Relaxed structures: Fe3Os on amorphous HfO2

The learned potential PET-MAD made the oxide and the electrode by melting and quenching. DFT then relaxed the atoms toward forces of 0.1 eV/Å.

A periodic stack of oxide and electrode (Fe74Hf42O84Os24), relaxed in r2SCAN:
224
Lattice="10.5 0 0 0 10.5 0 0 0 24.9131" pbc="T T T"
Hf 5.681 4.305 0.064
Hf 4.319 0.066 0.235
Hf 0.92 1.528 0.291
Hf 10.371 8.727 0.479
Hf 7.556 1.388 0.747
O 9.442 2.322 0.839
O 7.498 5.458 0.769
O 5.528 2.394 0.885
O 8.846 10.101 1.236
O 1.075 10.219 1.228
O 10.371 4.683 1.27
O 1.403 7.726 1.327
O 6.141 0.126 1.59
O 2.286 5.408 1.762
O 6.748 7.773 1.84
O 3.942 9.326 1.804
O 1.234 2.408 2.02
O 9.579 7.521 1.994
O 5.355 4.765 2.061
Hf 0.659 6.147 2.599
O 3.877 1.354 2.671
O 7.505 2.581 2.714
Hf 9.703 3.268 2.735
Hf 6.883 5.898 2.737
Hf 8.265 8.878 2.656
Hf 2.183 9.167 2.652
Hf 5.348 2.887 2.853
O 8.715 5.119 3.15
Hf 5.226 10.293 3.392
Hf 2.284 2.261 3.65
O 0.931 4.056 3.705
O 9.591 1.477 3.777
O 1.498 7.634 3.807
O 1.574 0.284 3.89
O 7.376 10.194 3.864
O 3.852 3.538 4.157
O 3.631 9.351 4.234
O 7.6 7.268 4.257
O 5.714 1.529 4.363
O 9.7 9.086 4.419
O 6.512 4.619 4.455
O 4.735 6.588 4.463
Hf 7.683 1.784 4.727
O 10.412 5.963 4.855
O 9.034 3.531 5.075
Hf 0.112 0.568 5.244
Hf 8.36 5.504 5.26
O 1.322 2.281 5.543
Hf 4.692 4.91 5.475
Hf 0.467 7.797 5.519
O 5.85 9.386 5.467
Hf 4.291 8.101 5.631
Hf 7.862 8.924 5.641
Hf 0.881 4.349 5.741
O 8.596 0.385 5.993
O 2.717 5.005 6.155
O 2.389 7.745 6.196
O 9.038 7.387 6.392
O 6.998 2.619 6.495
O 0.512 9.577 6.638
Fe 8.813 3.162 7.061
Fe 5.955 9.863 7.346
Fe 0.791 2.369 7.491
Fe 3.16 6.548 7.614
Fe 6.644 4.433 7.654
Fe 5.719 6.642 7.81
Fe 8.213 0.195 7.94
Fe 4.157 0.718 7.92
Fe 2.048 8.705 7.886
Fe 8.546 6.189 7.995
Fe 9.694 8.531 8.038
Fe 10.254 4.54 8.111
Fe 6.524 1.891 8.24
Fe 4.458 3.253 8.182
Fe 0.545 0.177 8.274
Os 2.291 4.433 8.432
Fe 4.468 8.594 8.59
Fe 7.278 8.369 8.754
Os 0.753 6.576 8.944
Fe 9.496 1.863 9.065
Fe 2.482 1.985 9.073
Fe 8.233 3.761 9.418
Fe 4.358 5.614 9.525
Os 2.77 10.219 9.747
Fe 6.218 10.135 9.823
Fe 5.924 3.731 10.042
Os 7.142 5.971 10.02
Fe 0.596 8.983 9.985
Fe 4.805 1.489 10.139
Os 0.759 3.433 10.111
Fe 9.112 7.599 10.132
Fe 2.798 7.656 10.068
Fe 8.89 10.126 10.213
Fe 9.686 5.315 10.419
Fe 5.412 7.514 10.468
Os 0.712 0.936 10.71
Fe 3.578 3.489 10.663
Os 7.376 1.633 10.787
Fe 2.17 5.276 11.027
Os 4.364 9.387 11.445
Fe 7.272 8.379 11.545
Fe 9.398 2.796 11.601
Os 0.746 7.102 11.592
Fe 5.459 5.491 11.943
Fe 3.23 1.253 11.995
Fe 7.559 4.29 11.961
Os 1.835 9.472 12.115
Fe 5.497 2.785 12.221
Fe 3.529 7.054 12.234
Fe 9.719 8.941 12.193
Fe 8.61 6.522 12.269
Fe 1.497 2.817 12.448
Fe 5.641 0.505 12.573
Os 10.466 4.758 12.66
Fe 9.984 0.859 12.796
Fe 7.819 10.325 12.843
Os 3.577 4.185 13.029
Fe 7.784 2.253 13.305
Os 5.618 8.288 13.428
Fe 1.948 5.819 13.593
Fe 6.958 6.223 13.909
Fe 10.263 7.098 13.87
Fe 3.779 10.013 13.963
Fe 1.709 1.005 14.071
Fe 2.045 8.197 14.158
Fe 10.01 2.724 14.275
Os 5.911 3.94 14.347
Fe 8.52 4.571 14.297
Os 8.256 8.383 14.324
Os 3.932 2.116 14.398
Os 4.473 6.215 14.383
Fe 0.005 9.789 14.394
Fe 6.189 1.325 14.732
Fe 1.732 3.543 14.822
Fe 8.598 0.561 15.202
Fe 0.183 5.226 15.231
Fe 6.344 9.629 15.323
Os 4.047 8.31 15.789
Fe 7.768 2.766 15.878
Fe 3.824 4.332 15.912
Os 2.381 6.302 15.942
Fe 6.383 7.396 15.944
Fe 8.675 6.408 15.969
Os 0.214 8.064 16.1
Os 1.978 10.107 16.126
Fe 0.4 1.798 16.185
Os 4.447 0.269 16.34
Fe 6.733 5.063 16.379
Fe 2.815 2.078 16.625
Os 5.328 2.642 16.718
Fe 8.217 8.814 16.845
Os 9.59 3.94 16.885
Fe 10.053 10.264 16.998
Fe 7.051 0.596 17.114
Fe 1.633 4.081 17.219
Fe 0.44 6.11 17.538
Fe 2.3 8.059 17.58
Fe 9.133 1.724 17.939
O 6.571 5.471 18.244
O 2.298 2.367 18.472
Hf 7.072 3.669 18.841
Hf 6.569 7.451 18.817
O 8.326 8.654 18.826
Hf 1.6 0.485 18.929
O 5.005 3.002 18.914
O 7.322 1.448 18.973
O 9.099 3.597 19.015
O 4.586 7.346 18.976
O 10.053 0.029 19.137
O 9.913 6.4 19.139
Hf 10.359 8.306 19.156
O 3.61 0.126 19.32
O 1.89 8.871 19.273
O 6.031 9.547 19.502
Hf 5.323 1.054 19.68
O 2.264 5.174 19.718
Hf 0.119 4.645 19.815
Hf 3.128 3.359 20.006
Hf 3.935 8.776 20.078
Hf 8.139 10.342 20.152
O 1.018 2.964 20.542
O 7.295 6.636 20.457
O 7.014 3.848 20.874
O 1.451 0.51 21.096
O 4.107 1.966 21.118
O 0.024 8.435 21.174
O 6.571 0.853 21.318
O 9.014 1.371 21.261
O 0.342 5.753 21.523
O 4.482 6.231 21.638
O 2.677 7.986 21.577
Hf 2.401 5.913 21.662
O 8.105 9.183 21.705
O 4.776 9.281 21.819
Hf 6.405 5.668 21.866
O 2.88 3.971 22.007
Hf 0.174 1.993 22.083
Hf 1.516 9.496 22.438
Hf 7.428 2.443 22.453
Hf 9.618 7.174 22.605
O 9.229 3.369 22.655
O 6.367 7.621 22.759
Hf 6.52 9.796 22.773
O 5.633 3.692 22.918
Hf 3.926 2.547 23.125
O 8.015 5.754 23.183
Hf 4.24 7.738 23.248
O 0.382 0.478 23.486
O 5.173 0.953 23.51
O 2.641 6.36 23.636
O 0.538 8.242 23.586
O 7.707 0.746 23.763
O 3.052 9.362 23.866
O 0.861 3.226 23.989
O 10.455 5.875 24.023
O 8.661 8.158 24.233
O 5.237 6.2 24.387
O 7.446 3.202 24.464
Hf 9.222 4.368 24.477
O 5.573 8.98 24.494
O 2.861 1.435 24.576
O 3.645 3.962 24.626
Hf 6.968 7.258 24.732
Hf 1.87 4.962 24.853

A periodic stack of oxide and electrode (Fe74Hf42O84Os24), relaxed in r2SCAN:
224
Lattice="10.5 0 0 0 10.5 0 0 0 25.1092" pbc="T T T"
O 6.694 1.246 0.091
Hf 2.757 2.392 0.079
O 3.967 4.123 0.13
O 6.129 5.379 0.113
O 1.247 6.411 0.18
Hf 6.142 3.267 0.691
Hf 5.128 0.218 0.805
O 4.064 8.986 0.891
O 8.105 3.907 0.955
Hf 5.563 7.324 1.069
O 9.633 5.805 1.243
O 9.571 8.553 1.246
O 1.595 8.763 1.203
O 6.672 9.284 1.183
O 3.643 6.489 1.298
Hf 0.239 10.366 1.449
O 2.269 0.764 1.53
O 4.516 2.119 1.471
O 1.9 3.404 1.738
Hf 10.138 3.877 1.676
O 7.334 6.694 1.998
Hf 0.434 7.167 2.002
Hf 3.506 4.701 2.203
O 10.36 1.886 2.304
O 5.492 4.555 2.292
O 8.727 10.49 2.485
Hf 7.952 8.604 2.642
O 6.849 2.406 2.69
O 5.053 0.023 2.814
Hf 3.233 9.258 2.916
O 4.996 7.95 3.085
O 0.647 5.196 3.163
Hf 1.893 1.809 3.273
Hf 7.082 4.709 3.447
O 1.868 7.695 3.417
O 0.964 10.237 3.418
Hf 8.551 1.599 3.607
O 8.976 3.711 3.589
Hf 5.196 1.772 3.838
O 3.493 3.075 3.797
O 9.568 7.835 3.764
O 3.555 5.585 3.941
O 3.215 0.553 4.217
O 6.904 6.354 4.536
O 7.276 8.914 4.519
O 6.89 1.176 4.848
O 0.697 2.439 4.79
O 5.906 3.812 4.766
Hf 0.153 4.346 4.942
Hf 0.146 9.359 5.037
O 9.318 0.464 5.133
Hf 2.486 6.828 5.145
Hf 5.478 7.905 5.082
O 3.485 8.67 5.066
Hf 4.117 4.145 5.618
Hf 8.483 7.177 5.566
O 2.016 4.775 5.662
O 9.102 5.298 5.708
O 0.612 7.417 5.787
O 4.374 1.966 6.004
O 4.447 6.318 5.978
Hf 7.47 10.301 6.214
Hf 3.552 0.106 6.319
O 5.41 9.734 6.276
O 1.484 10.232 6.253
O 9.116 8.956 6.412
Fe 0.857 1.658 6.64
O 6.873 7.727 6.714
Fe 1.758 4.626 7.614
Fe 9.558 5.48 7.609
Fe 3.797 6.358 7.722
Os 6.369 4.312 7.836
Os 1.013 7.06 7.843
Fe 9.675 0.602 7.951
Os 7.92 2.402 7.962
Fe 2.643 2.36 8.089
Fe 5.268 1.921 8.298
Fe 9.178 8.262 8.265
Fe 1.114 9.666 8.28
Os 10.4 3.102 8.418
Fe 6.932 6.791 8.356
Fe 5.401 9.253 8.48
Fe 4.216 4.192 8.817
Os 7.42 0.178 9.007
Fe 2.916 8.395 8.991
Fe 8.347 4.424 9.239
Os 3.405 0.399 9.315
Fe 2.436 5.949 9.556
Fe 0.891 1.205 9.662
Fe 4.811 7.022 9.676
Fe 0.115 5.255 9.829
Fe 2.091 3.626 10.036
Fe 9.622 9.791 9.997
Fe 8.944 1.838 10.243
Fe 8.643 6.711 10.157
Fe 6.411 5.456 10.305
Os 0.592 7.684 10.286
Fe 6.748 2.67 10.389
Fe 5.655 0.484 10.584
Os 6.901 8.44 10.709
Os 4.314 2.696 10.904
Fe 4.398 9.07 10.86
Fe 1.759 9.747 11.045
Fe 4.03 5.214 11.148
Fe 2.879 7.367 11.343
Os 10.491 3.225 11.467
Fe 8.364 4.431 11.531
Fe 7.771 0.101 11.779
Fe 2.002 1.866 11.761
Fe 10.211 0.581 11.926
Fe 9.273 8.406 11.947
Fe 1.669 5.163 11.978
Fe 3.776 0.427 12.087
Fe 10.011 6.023 12.2
Os 5.275 7.164 12.377
Os 6.006 4.265 12.466
Fe 7.628 6.502 12.509
Fe 5.889 1.747 12.809
Fe 8.162 2.457 12.821
Os 1.041 7.795 12.996
Fe 3.678 3.9 13.108
Fe 5.626 9.805 13.095
Fe 3.307 8.815 13.157
Fe 1.654 0.106 13.429
Fe 3.115 6.327 13.571
Fe 7.539 8.54 13.635
Fe 1.538 3.219 13.697
Fe 9.884 4.211 13.775
Fe 9.851 9.658 13.897
Fe 10.19 1.73 13.966
Fe 3.699 1.765 13.994
Fe 7.737 4.803 14.188
Fe 7.918 0.4 14.277
Fe 9.514 7.087 14.364
Os 5.361 5.589 14.649
Fe 1.01 5.711 14.768
Fe 5.64 3.214 14.921
Fe 4.78 7.965 14.916
Fe 3.616 10.083 15.131
Fe 5.782 0.906 15.193
Fe 8.142 2.718 15.343
Os 1.246 8.885 15.412
Fe 2.971 3.888 15.471
Os 1.802 1.339 15.55
Fe 7.409 6.885 15.581
Fe 6.581 9.182 15.757
Fe 3.094 6.328 15.89
Fe 9.016 8.8 16.004
Os 0.254 3.237 16.06
Fe 9.305 5.252 16.132
Os 9.966 0.615 16.245
Fe 3.978 1.787 16.547
Fe 7.038 4.701 16.693
Os 7.652 0.501 16.875
Fe 0.214 7.125 17.048
Os 4.689 4.584 17.066
Os 3.123 8.376 17.131
Fe 5.562 7.007 17.175
Fe 1.424 5.026 17.259
Os 4.885 10.067 17.259
Os 6.134 2.335 17.499
Fe 1.604 10.258 17.522
Fe 8.543 3.031 17.633
Fe 2.872 3.327 18.015
Os 3.332 6.331 18.363
O 6.759 7.629 18.568
Hf 0.438 2.271 18.673
Hf 8.055 6.175 18.825
O 9.849 7.255 18.769
O 1.853 0.899 19.008
O 5.091 9.829 19.287
O 5.74 1.899 19.358
Hf 7.043 9.466 19.438
O 9.141 2.508 19.456
O 1.209 3.979 19.469
Hf 3.817 0.805 19.755
O 3.546 2.95 19.786
O 8.988 10.179 19.814
Hf 0.64 6.074 19.939
Hf 5.504 3.731 20.126
O 6.878 5.17 20.153
O 2.739 6.258 20.245
O 9.281 5.435 20.4
O 7.784 8.05 20.895
O 2.901 9.795 20.928
Hf 8.522 1.369 21.02
O 6.87 0.227 21.135
O 0.745 7.774 21.164
Hf 9.635 8.968 21.326
O 6.949 2.903 21.44
Hf 2.416 3.706 21.358
O 1.805 1.864 21.574
O 4.911 7.819 21.587
Hf 2.956 7.86 21.575
O 4.422 1.259 21.71
O 4.371 4.397 21.726
Hf 8.166 4.617 21.816
O 0.95 5.063 21.762
O 10.192 0.345 21.952
O 9.457 3.046 22.15
Hf 2.747 0.438 22.649
Hf 6.571 7.922 22.64
O 6.747 5.823 22.791
Hf 6.07 1.38 22.935
O 8.736 8.862 23.087
O 8.123 1.145 23.175
O 2.771 6.312 23.213
O 2.502 8.983 23.32
Hf 10.143 1.737 23.521
O 2.298 3.631 23.476
O 9.306 5.471 23.465
Hf 4.77 5.181 23.593
O 6.126 9.815 23.6
Hf 0.88 5.111 23.73
O 5.881 3.274 23.767
O 4.074 1.048 24.222
O 1.485 1.101 24.152
O 4.833 7.261 24.203
Hf 7.935 9.871 24.618
O 7.34 7.678 24.651
O 0.107 3.439 24.828
Hf 2.816 7.688 24.845
O 9.599 0.492 25.051
Hf 8.084 5.872 25.054

A periodic stack of oxide and electrode (Fe74Hf42O84Os24), relaxed in r2SCAN:
224
Lattice="10.5 0 0 0 10.5 0 0 0 24.8959" pbc="T T T"
Hf 0.662 0.709 0.112
O 5.523 4.775 0.094
O 4.218 9.995 0.12
O 9.085 8.335 0.191
O 6.885 9.792 0.166
O 9.035 1.231 0.391
Hf 4.08 6.129 0.589
O 7.802 6.15 0.716
O 2.618 7.65 0.723
Hf 7.495 4.213 0.753
Hf 0.476 7.84 0.938
O 5.063 2.043 1.145
Hf 7.163 8.041 1.108
Hf 3.259 3.158 1.291
O 5.171 7.683 1.508
O 9.48 3.774 1.557
O 1.961 10.067 1.591
O 1.427 3.775 1.855
Hf 3.751 9.179 1.965
O 0.428 1.319 2.059
O 4.058 4.958 2.211
Hf 8.95 1.784 2.324
O 0.014 6.268 2.36
O 7.126 3.291 2.491
O 10.491 8.746 2.665
O 7.256 0.735 2.751
O 7.954 8.596 2.787
O 4.53 0.12 3.014
Hf 5.588 1.929 3.131
O 3.591 2.667 3.239
Hf 0.29 4.413 3.417
Hf 0.998 10.329 3.353
O 7.079 6.115 3.585
O 2.794 8.688 3.74
Hf 9.396 7.34 3.797
O 9.594 0.463 3.947
O 9.162 3.062 3.96
Hf 3.782 4.557 4.148
O 1.957 5.428 4.261
Hf 7.464 9.947 4.364
O 5.679 3.579 4.522
Hf 7.629 4.373 4.479
O 9.442 5.457 4.638
O 5.721 8.928 4.576
O 2.32 0.537 4.715
O 4.353 6.386 4.748
O 0.916 2.98 4.816
O 5.889 0.944 4.987
O 0.468 7.797 5.045
Hf 6.237 7.067 5.146
Hf 4.129 10.142 5.105
Hf 2.438 7.255 5.205
O 8.1 8.087 5.227
Hf 9.503 1.838 5.627
O 8.302 0.233 5.98
O 7.673 2.884 6.021
O 3.696 3.575 5.976
Hf 2.168 2.113 6.076
O 6.969 5.465 6.147
O 3.614 8.576 6.278
Hf 5.577 2.516 6.461
O 0.584 0.923 6.605
O 4.014 1.091 6.612
Fe 0.098 7.116 6.796
Fe 8.282 6.365 7.303
Fe 3.666 4.494 7.635
Fe 10.3 4.552 7.635
Fe 3.842 7.394 7.834
Os 8.114 0.168 7.929
Fe 8.029 2.895 7.978
Fe 1.866 5.968 7.973
Fe 6.667 8.51 8.004
Fe 10.301 1.944 8.114
Fe 6.002 6.049 8.126
Fe 9.113 8.374 8.244
Fe 1.656 0.419 8.363
Fe 1.805 3.235 8.549
Os 1.094 8.394 8.621
Fe 3.887 1.611 8.697
Fe 6.5 1.332 9.084
Os 5.58 3.677 9.084
Fe 7.935 4.921 9.143
Fe 3.427 9.439 9.148
Fe 10.114 6.323 9.253
Fe 10.08 10.217 9.311
Fe 9.825 3.584 9.793
Os 4.035 5.574 9.816
Fe 7.852 7.152 9.881
Os 5.306 7.831 9.941
Fe 8.741 1.471 10.063
Fe 1.342 4.902 10.072
Fe 0.841 1.802 10.341
Os 7.8 9.576 10.262
Fe 5.374 10.242 10.284
Fe 3.167 3.225 10.527
Os 2.254 7.316 10.509
Fe 1.478 9.861 10.671
Fe 3.233 0.787 10.907
Os 7.314 3.26 10.904
Fe 9.906 8.175 10.947
Fe 5.243 2.032 11.074
Fe 6.495 5.741 11.085
Fe 9.186 5.218 11.29
Fe 3.636 8.924 11.721
Fe 9.895 0.228 11.784
Fe 7.345 0.725 12.039
Fe 0.857 3.759 12.077
Fe 2.822 5.139 12.103
Fe 0.69 6.32 12.141
Fe 4.514 6.764 12.103
Fe 9.296 2.574 12.301
Fe 6.441 8.532 12.253
Os 5.137 4.262 12.445
Fe 1.439 1.475 12.545
Fe 8.372 6.928 12.621
Os 5.049 0.148 12.693
Fe 0.946 8.879 12.657
Fe 3.589 2.326 12.917
Fe 7.68 4.466 13.083
Fe 8.653 9.319 13.194
Fe 6.36 2.349 13.536
Fe 2.524 7.379 13.499
Fe 6.304 6.422 13.638
Fe 2.776 10.123 13.6
Fe 9.929 4.982 13.707
Fe 2.215 4.139 14.113
Fe 10.154 7.539 14.142
Os 0.276 0.117 14.265
Os 4.754 8.399 14.319
Os 8.507 1.163 14.379
Fe 4.089 5.754 14.381
Os 0.087 2.717 14.517
Fe 6.607 10.161 14.536
Fe 4.519 0.856 14.83
Fe 2.293 1.592 14.874
Fe 7.574 8.085 14.947
Fe 6.136 4.406 14.999
Fe 4.19 3.222 15.155
Fe 8.222 5.857 15.157
Os 1.559 6.099 15.39
Os 8.255 3.36 15.6
Os 1.363 8.74 15.569
Fe 9.32 9.567 15.883
Os 6.266 1.832 16.097
Fe 10.192 4.739 16.093
Os 5.959 6.51 16.303
Os 3.438 9.932 16.268
Os 1.7 3.408 16.399
Fe 3.467 7.407 16.405
Os 9.947 7.213 16.545
Fe 3.7 5.001 16.614
Fe 1.411 0.591 16.749
Os 5.588 8.924 16.736
Fe 9.713 1.44 16.812
Fe 3.702 1.889 17.063
Os 7.473 10.481 17.075
Fe 5.94 4.029 17.352
Fe 7.816 7.887 17.517
Fe 8.089 5.344 17.609
Fe 7.767 2.427 17.915
Fe 9.769 3.593 18.007
O 0.524 7.34 18.267
O 0.388 0.849 18.378
Hf 1.43 5.594 18.352
O 3.34 6.062 18.392
O 3.581 2.746 18.766
Hf 0.105 9.317 18.796
Hf 5.185 6.472 19.036
O 0.878 3.61 19.147
O 8.589 8.641 19.06
O 5.883 4.422 19.294
Hf 1.892 1.791 19.457
O 9.046 4.863 19.463
O 7.439 2.049 19.702
Hf 5.289 2.313 19.818
Hf 7.66 0.014 19.859
O 5.589 0.308 20.063
O 4.813 8.251 20.052
O 1.894 10.093 20.07
O 6.938 6.585 20.351
O 1.509 5.644 20.453
O 0.22 8.12 20.462
O 9.636 10.379 20.539
Hf 3.906 9.902 20.744
Hf 7.448 4.523 20.792
Hf 8.821 7.544 20.75
O 3.551 1.535 20.881
Hf 0.082 4.189 21.049
O 4.379 6.054 21.079
O 1.114 2.364 21.278
O 7.366 8.931 21.432
O 6.069 3.113 21.476
O 8.882 3.168 21.636
O 9.109 5.756 21.759
Hf 0.585 9.512 21.909
Hf 5.689 7.404 21.977
Hf 2.612 5.906 22.067
O 2.083 7.913 22.237
O 3.481 3.994 22.439
O 4.677 9.223 22.466
O 6.665 5.348 22.575
O 9.526 8.132 22.61
O 2.338 0.052 22.667
Hf 2.549 2.157 22.733
O 1.017 4.696 22.776
O 7.246 0.746 22.936
Hf 5.345 3.863 23.142
O 9.848 0.243 23.16
O 4.536 1.904 23.322
Hf 8.757 2.147 23.349
Hf 8.129 9.497 23.399
O 4.153 6.915 23.534
O 7.054 7.657 23.618
Hf 8.773 6.394 23.719
Hf 3.064 8.826 23.776
O 0.334 2.469 23.884
O 8.941 4.301 24.097
O 6.928 2.761 24.284
O 1.022 9.232 24.307
Hf 5.717 0.883 24.506
O 0.122 6.272 24.6
O 2.407 1.854 24.864
Hf 0.511 4.294 24.893
O 2.675 4.761 24.872

A periodic stack of oxide and electrode (Fe74Hf42O84Os24), relaxed in r2SCAN:
224
Lattice="10.5 0 0 0 10.5 0 0 0 24.9242" pbc="T T T"
Hf 8.247 9.521 0.024
Hf 8.125 4.622 0.089
Hf 3.071 9.029 0.097
Hf 5.459 6.735 0.415
O 9.705 8.077 0.503
O 1.901 0.24 0.557
O 6.706 8.432 0.853
O 4.424 10.356 0.86
O 6.871 0.704 1.139
O 1.401 5.419 1.068
O 1.901 2.852 1.214
O 1.652 7.935 1.193
O 4.415 2.349 1.342
O 6.89 5.602 1.351
O 4.096 7.803 1.51
O 9.389 4.955 1.594
O 3.975 5.085 1.641
O 10.02 2.23 1.666
O 9.181 10.125 1.792
Hf 2.841 1.063 2.171
Hf 5.857 9.68 2.314
Hf 0.473 3.936 2.374
Hf 10.425 8.601 2.442
Hf 8.314 1.413 2.458
O 7.28 3.241 2.482
Hf 2.695 6.554 2.461
Hf 5.297 3.735 2.555
O 1.438 10.028 2.926
O 8.877 7.264 3.139
Hf 7.988 5.413 3.21
O 4.289 0.144 3.308
O 5.867 5.389 3.496
O 0.991 7.119 3.546
O 7.171 0.18 3.627
O 1.827 1.996 3.622
O 1.975 4.742 3.591
O 5.643 8.391 3.811
O 9.557 4.217 3.99
O 4.545 2.965 4.177
O 3.437 7.023 4.249
O 9.502 1.397 4.261
O 9.812 9.362 4.348
Hf 0.795 0.275 4.701
Hf 2.578 3.222 5.111
O 7.56 6.254 5.052
Hf 5.317 6.376 5.134
Hf 4.538 9.644 5.068
Hf 8.865 7.74 5.169
Hf 1.722 6.219 5.272
Hf 8.006 0.384 5.525
O 2.613 10.064 5.472
O 7.685 2.439 5.56
Hf 9.754 3.015 5.687
O 3.453 5.072 5.7
O 5.739 0.541 5.887
O 1.021 1.961 5.885
O 0.912 4.409 5.873
O 7.485 8.959 5.855
Hf 5.753 2.7 6.088
O 5.936 4.662 6.091
O 0.041 7.125 6.085
O 4.888 8.061 6.21
O 3.72 2.459 6.542
Fe 2.216 10.489 7.305
Os 10.21 0.341 7.55
Fe 0.98 8.385 7.513
Fe 3.718 4.965 7.585
Fe 7.147 8.953 7.728
Fe 0.771 4.39 7.806
Fe 4.567 7.294 7.805
Fe 5.526 0.331 7.882
Fe 6.068 4.976 7.927
Fe 9.949 6.556 7.938
Fe 3.901 2.318 8.432
Fe 2.032 6.304 8.448
Os 9.706 2.603 8.464
Os 7.885 0.702 8.714
Fe 8.533 4.803 8.7
Fe 9.391 8.847 8.739
Os 6.443 2.679 8.841
Fe 7.09 6.907 8.912
Fe 1.456 1.714 8.963
Fe 3.56 0.082 9.168
Os 2.921 8.259 9.549
Fe 2.512 4.114 9.56
Os 5.346 8.781 9.641
Fe 1.161 9.897 9.666
Os 4.567 6.088 9.834
Fe 0.595 7.575 9.921
Fe 0.222 5.165 9.995
Fe 9.767 0.672 10.276
Fe 7.677 9.004 10.324
Fe 5.496 0.873 10.424
Fe 8.416 2.819 10.368
Fe 6.757 4.865 10.361
Fe 8.842 6.86 10.441
Fe 4.726 3.585 10.472
Os 3.025 1.899 10.891
Os 0.496 2.896 10.966
Fe 2.263 6.187 11.039
Fe 7.651 0.505 11.371
Fe 9.9 9.047 11.374
Fe 6.575 6.943 11.512
Fe 3.54 10.056 11.533
Fe 6.57 2.72 11.748
Fe 4.112 7.667 11.711
Fe 1.094 0.604 11.833
Os 8.862 4.739 11.751
Fe 2.514 4.019 12.046
Fe 5.883 9.239 12.047
Fe 1.709 8.628 12.12
Os 0.095 6.605 12.241
Fe 4.452 5.419 12.269
Os 9.072 2.21 12.635
Fe 6.682 4.818 12.937
Fe 8.071 8.598 12.864
Os 5.254 0.856 13.144
Fe 4.68 3.319 13.078
Fe 0.422 4.304 13.08
Fe 2.99 1.653 13.388
Fe 9.847 10.464 13.377
Fe 7.588 0.401 13.63
Os 2.656 6.493 13.631
Fe 3.758 8.909 13.652
Fe 5.566 6.934 13.776
Fe 8.383 6.437 13.851
Fe 10.332 8.283 13.938
Fe 0.682 2.052 13.966
Fe 1.789 10.261 14.043
Fe 6.905 2.59 14.196
Fe 8.858 4.008 14.306
Fe 2.541 3.998 14.45
Os 6.099 9.178 14.556
Fe 0.477 5.957 14.75
Fe 1.803 8.189 15.229
Fe 4.171 0.006 15.349
Fe 9.035 1.612 15.348
Fe 6.61 4.738 15.279
Os 4.644 2.597 15.401
Fe 4.296 5.301 15.435
Os 8.403 9.354 15.529
Os 0.452 3.675 15.824
Fe 4.146 7.819 15.78
Fe 0.224 10.217 15.834
Fe 6.509 0.751 15.857
Os 2.301 1.67 15.858
Os 6.896 7.123 15.964
Os 9 5.387 16.189
Os 9.951 7.617 16.233
Fe 2.2 6.104 16.413
Fe 7.296 2.814 16.694
Fe 2.468 9.84 16.779
Fe 2.691 3.805 17.057
Fe 0.199 1.549 17.217
Os 6.01 9.098 17.171
Fe 4.733 1.125 17.374
Fe 8.403 0.543 17.48
Os 5.183 3.824 17.529
Fe 5.041 6.415 17.525
Fe 9.414 3.506 17.68
Fe 7.176 5.199 17.658
O 10.19 7.545 18.217
Hf 0.224 9.47 18.473
O 2.255 9.289 18.643
O 2.253 3.567 18.899
O 0.696 1.027 19.03
Hf 2.65 1.611 19.096
O 8.191 5.775 19.149
Hf 4.134 8.841 19.092
O 4.414 0.435 19.19
O 6.397 8.944 19.293
O 8.982 10.261 19.309
O 9.693 3.719 19.485
O 4.557 6.803 19.482
O 7.672 2.049 19.63
O 5.726 3.994 19.586
Hf 6.65 6.991 19.745
Hf 3.472 4.965 19.772
O 1.757 5.995 19.913
Hf 10.408 6.606 19.92
Hf 5.653 1.89 20.056
Hf 9.738 1.809 20.2
Hf 7.757 4.049 20.214
O 8.532 7.693 20.574
O 0.48 8.513 20.588
O 3.762 2.503 20.712
O 2.289 0.483 20.832
Hf 7.89 9.616 20.915
O 6.154 0.186 21.135
O 3.649 8.828 21.237
O 0.892 2.738 21.337
O 6.85 5.537 21.366
O 3.99 5.03 21.648
O 9.735 5.684 21.574
O 8.918 0.665 21.717
O 6.446 8.045 21.745
O 8.859 3.227 21.768
Hf 1.731 9.363 21.834
O 6.371 2.817 21.853
Hf 2.608 1.83 22.32
Hf 5.149 9.409 22.433
Hf 8.171 6.823 22.486
Hf 0.116 4.109 22.595
Hf 5.457 4.489 22.725
O 1.128 0.446 23.038
Hf 8.014 1.9 23.089
O 8.55 8.701 23.057
O 3.853 0.32 23.31
O 1.534 5.356 23.486
O 6.629 0.224 23.616
O 4.111 2.913 23.597
O 1.743 8.225 23.568
O 1.543 2.907 23.732
O 6.838 5.871 23.803
O 9.39 5.87 23.962
O 4.645 8.196 23.977
O 9.503 3.204 24.101
O 4.371 5.432 24.21
O 9.164 0.742 24.351
O 6.781 3.072 24.408
Hf 0.627 6.842 24.631
Hf 5.258 1.397 24.661
Hf 0.475 1.521 24.816
Hf 2.811 4.249 24.799
